Relaxed structures from a DFT study of these cases:
- a 2-atom Al cluster on Si(111), with one CH3 on each top Si atom
- a single Al adatom on Si(111), with one CH3 on each top Si atom
- a 3-atom Al cluster on Si(111), with one CH3 on each top Si atom
- a 4-atom Al cluster on Si(111), with one CH3 on each top Si atom
- a 5-atom Al cluster on Si(111), with one CH3 on each top Si atom
- a 6-atom Al cluster on Si(111), with one CH3 on each top Si atom

They can include metastable forms and reference structures, such as a clean host or a free molecule. Learned potentials proposed many of the starting structures, and made any amorphous part.

A slab (Al6C9H36Si54), relaxed in rev-vdW-DF2 with the first 27 atoms held:
105
Lattice="11.531 0 0 -5.7655 9.9861 0 0 0 29.4" pbc="T T F"
H 1.919 1.111 2
H 5.762 1.111 2
H 9.606 1.111 2
H -0.003 4.44 2
H 3.841 4.44 2
H 7.684 4.44 2
H -1.925 7.769 2
H 1.919 7.769 2
H 5.762 7.769 2
Si 1.919 1.111 3.496
Si 5.762 1.111 3.496
Si 9.606 1.111 3.496
Si -0.003 4.44 3.496
Si 3.841 4.44 3.496
Si 7.684 4.44 3.496
Si -1.925 7.769 3.496
Si 1.919 7.769 3.496
Si 5.762 7.769 3.496
Si 3.841 0.002 4.28
Si 7.684 0.002 4.28
Si 11.528 0.002 4.28
Si 1.919 3.33 4.28
Si 5.762 3.33 4.28
Si 9.606 3.33 4.28
Si -0.003 6.659 4.28
Si 3.841 6.659 4.28
Si 7.684 6.659 4.28
Si -0.001 0.002 6.636
Si 3.838 0.002 6.635
Si 7.684 0.002 6.636
Si 1.919 3.328 6.635
Si 5.762 3.331 6.638
Si 9.606 3.331 6.637
Si -0.004 6.658 6.636
Si 3.843 6.658 6.636
Si 7.684 6.66 6.638
Si -0.003 2.221 7.43
Si 3.84 2.22 7.43
Si 7.684 2.221 7.429
Si -1.926 5.55 7.431
Si 1.919 5.546 7.422
Si 5.764 5.55 7.432
Si -3.847 8.879 7.434
Si -0.006 8.879 7.422
Si 3.843 8.879 7.423
Si -0.001 2.219 9.79
Si 3.837 2.221 9.788
Si 7.682 2.224 9.786
Si 1.921 5.546 9.776
Si -1.928 5.551 9.789
Si 5.765 5.551 9.79
Si -3.848 8.879 9.793
Si -0.009 8.879 9.775
Si 3.845 8.877 9.777
Si 1.917 7.769 10.549
Si 1.919 1.111 10.591
Si 5.761 1.11 10.573
Si 9.603 1.109 10.573
Si -0.003 4.442 10.574
Si 3.842 4.441 10.58
Si 7.684 4.44 10.59
Si -1.924 7.77 10.587
Si 5.761 7.769 10.589
C 1.918 1.117 12.508
C 5.766 1.1 12.49
C 9.603 1.107 12.495
C 0.001 4.447 12.496
C 3.842 4.445 12.497
C 7.687 4.435 12.507
C -1.921 7.768 12.503
C 1.917 7.766 12.456
C 5.754 7.773 12.504
H 2.55 0.31 12.906
H 6.396 0.279 12.867
H 10.23 0.291 12.884
H 0.902 0.973 12.904
H 4.752 0.958 12.891
H 8.581 0.97 12.88
H 6.163 2.043 12.893
H 2.302 2.07 12.901
H 9.994 2.058 12.885
H 0.633 3.638 12.89
H 4.471 3.635 12.896
H 8.321 3.626 12.899
H -1.018 4.314 12.889
H 2.826 4.307 12.893
H 6.673 4.288 12.904
H 0.393 5.405 12.874
H 4.232 5.397 12.885
H 8.07 5.387 12.903
H -1.293 6.955 12.898
H 2.548 6.959 12.858
H 6.382 6.964 12.904
H -2.937 7.632 12.901
H 0.905 7.625 12.863
H 4.737 7.635 12.9
H -1.527 8.715 12.901
H 2.303 8.711 12.867
H 6.141 8.724 12.9
Al 6.707 0.203 15.956
Al 9.207 0.897 16.017
Al 0.211 5.108 16.022
Al 2.71 5.807 15.965
Al 0.473 7.747 16.27
Al 3.182 8.248 16.276

A slab (Al6C9H36Si54), relaxed in PBEsol with the first 27 atoms held:
105
Lattice="11.531 0 0 -5.7655 9.9861 0 0 0 29.4" pbc="T T F"
H 1.919 1.111 2
H 5.762 1.111 2
H 9.606 1.111 2
H -0.003 4.44 2
H 3.841 4.44 2
H 7.684 4.44 2
H -1.925 7.769 2
H 1.919 7.769 2
H 5.762 7.769 2
Si 1.919 1.111 3.496
Si 5.762 1.111 3.496
Si 9.606 1.111 3.496
Si -0.003 4.44 3.496
Si 3.841 4.44 3.496
Si 7.684 4.44 3.496
Si -1.925 7.769 3.496
Si 1.919 7.769 3.496
Si 5.762 7.769 3.496
Si 3.841 0.002 4.28
Si 7.684 0.002 4.28
Si 11.528 0.002 4.28
Si 1.919 3.33 4.28
Si 5.762 3.33 4.28
Si 9.606 3.33 4.28
Si -0.003 6.659 4.28
Si 3.841 6.659 4.28
Si 7.684 6.659 4.28
Si 3.841 0.002 6.625
Si 7.684 0 6.626
Si 11.528 0.002 6.625
Si -1.923 3.33 6.625
Si 1.919 3.33 6.625
Si 5.761 3.329 6.625
Si -0.002 6.66 6.626
Si 3.839 6.66 6.626
Si 7.684 6.661 6.625
Si -0.002 2.22 7.407
Si 3.84 2.221 7.407
Si 7.684 2.221 7.402
Si -1.925 5.549 7.402
Si 1.919 5.549 7.407
Si 5.763 5.549 7.402
Si -3.846 8.879 7.407
Si -0.004 8.879 7.407
Si 3.841 8.879 7.407
Si -0.002 2.219 9.754
Si 3.838 2.221 9.754
Si 7.685 2.212 9.751
Si -1.917 5.554 9.751
Si 1.922 5.551 9.755
Si 5.755 5.554 9.751
Si -3.845 8.88 9.754
Si -0.003 8.874 9.755
Si 3.838 8.88 9.755
Si 1.919 1.111 10.546
Si 5.759 1.109 10.536
Si 9.608 1.112 10.547
Si 0 4.438 10.537
Si 3.84 4.438 10.547
Si 7.684 4.44 10.511
Si -1.926 7.77 10.547
Si 1.919 7.769 10.546
Si 5.763 7.772 10.536
C 1.918 1.111 12.45
C 5.76 1.11 12.442
C -0.002 4.439 12.442
C 7.683 4.44 12.429
C 5.761 7.77 12.442
C 9.601 1.114 12.45
C 3.842 4.441 12.45
C -1.925 7.763 12.45
C 1.918 7.769 12.45
H 2.559 0.306 12.844
H 6.425 0.327 12.84
H 10.246 0.316 12.85
H 4.75 0.94 12.844
H 0.901 0.957 12.843
H 8.585 0.954 12.844
H 2.293 2.068 12.844
H 6.114 2.082 12.83
H 0.638 3.639 12.845
H 8.322 3.623 12.808
H -1.024 4.276 12.829
H 2.827 4.282 12.847
H 6.655 4.294 12.805
H 0.358 5.401 12.84
H 4.211 5.402 12.846
H 8.069 5.402 12.808
H -1.277 6.963 12.845
H 2.562 6.967 12.845
H 6.424 6.976 12.831
H 0.901 7.612 12.843
H 4.75 7.589 12.838
H -1.556 8.721 12.85
H 2.29 8.728 12.844
H 6.12 8.73 12.845
H 9.966 2.072 12.855
H 4.488 3.646 12.856
H -2.937 7.6 12.855
Al 6.996 2.892 15.424
Al -2.175 4.617 15.432
Al 6.684 5.8 15.432
Al 8.659 3.084 17.358
Al 6.017 4.252 17.357
Al -3.179 5.957 17.366

A slab (Al6C9H36Si54), relaxed in rev-vdW-DF2 with the first 27 atoms held:
105
Lattice="11.531 0 0 -5.7655 9.9861 0 0 0 29.4" pbc="T T F"
H 1.919 1.111 2
H 5.762 1.111 2
H 9.606 1.111 2
H -0.003 4.44 2
H 3.841 4.44 2
H 7.684 4.44 2
H -1.925 7.769 2
H 1.919 7.769 2
H 5.762 7.769 2
Si 1.919 1.111 3.496
Si 5.762 1.111 3.496
Si 9.606 1.111 3.496
Si -0.003 4.44 3.496
Si 3.841 4.44 3.496
Si 7.684 4.44 3.496
Si -1.925 7.769 3.496
Si 1.919 7.769 3.496
Si 5.762 7.769 3.496
Si 3.841 0.002 4.28
Si 7.684 0.002 4.28
Si 11.528 0.002 4.28
Si 1.919 3.33 4.28
Si 5.762 3.33 4.28
Si 9.606 3.33 4.28
Si -0.003 6.659 4.28
Si 3.841 6.659 4.28
Si 7.684 6.659 4.28
Si 3.841 0.002 6.636
Si 7.684 0 6.636
Si 11.528 0.001 6.636
Si 1.918 3.331 6.636
Si 5.761 3.33 6.636
Si 9.607 3.33 6.636
Si -0.002 6.659 6.635
Si 3.84 6.66 6.636
Si 7.684 6.66 6.636
Si -0.003 2.22 7.429
Si 3.839 2.221 7.429
Si 7.684 2.22 7.425
Si 1.92 5.55 7.429
Si -1.924 5.55 7.425
Si 5.761 5.55 7.425
Si -3.846 8.879 7.429
Si -0.003 8.877 7.43
Si 3.84 8.879 7.429
Si -0.002 2.218 9.786
Si 3.838 2.221 9.786
Si 7.684 2.214 9.781
Si -1.919 5.552 9.781
Si 1.923 5.551 9.787
Si 5.757 5.553 9.781
Si -3.845 8.88 9.786
Si -0.003 8.874 9.787
Si 3.837 8.881 9.787
Si 1.919 1.111 10.587
Si 5.759 1.109 10.574
Si 9.607 1.113 10.585
Si 0.001 4.438 10.574
Si 3.842 4.439 10.585
Si 7.684 4.44 10.552
Si -1.926 7.768 10.585
Si 1.919 7.769 10.587
Si 5.762 7.773 10.574
C 1.919 1.111 12.502
C 5.761 1.113 12.489
C 9.602 1.115 12.499
C -0.005 4.438 12.49
C 3.844 4.442 12.5
C 7.683 4.44 12.474
C -1.925 7.762 12.5
C 1.919 7.769 12.503
C 5.765 7.769 12.489
H 2.545 0.298 12.897
H 6.41 0.321 12.889
H 10.233 0.309 12.899
H 0.901 0.975 12.897
H 4.749 0.959 12.89
H 8.585 0.971 12.894
H 2.309 2.06 12.897
H 6.128 2.077 12.873
H 9.982 2.067 12.899
H 0.625 3.631 12.891
H 4.476 3.636 12.9
H 8.311 3.62 12.856
H -1.025 4.288 12.874
H 2.829 4.298 12.897
H 6.659 4.307 12.855
H 0.369 5.391 12.889
H 4.227 5.394 12.895
H 8.08 5.393 12.856
H -1.291 6.954 12.893
H 2.549 6.959 12.898
H 6.414 6.967 12.874
H -2.939 7.616 12.9
H 0.902 7.628 12.897
H 4.753 7.605 12.888
H -1.542 8.713 12.898
H 2.305 8.72 12.897
H 6.138 8.722 12.89
Al 6.996 2.86 15.706
Al -2.145 4.629 15.713
Al 6.656 5.815 15.712
Al 8.686 3.069 17.636
Al 5.992 4.24 17.634
Al -3.178 5.984 17.642
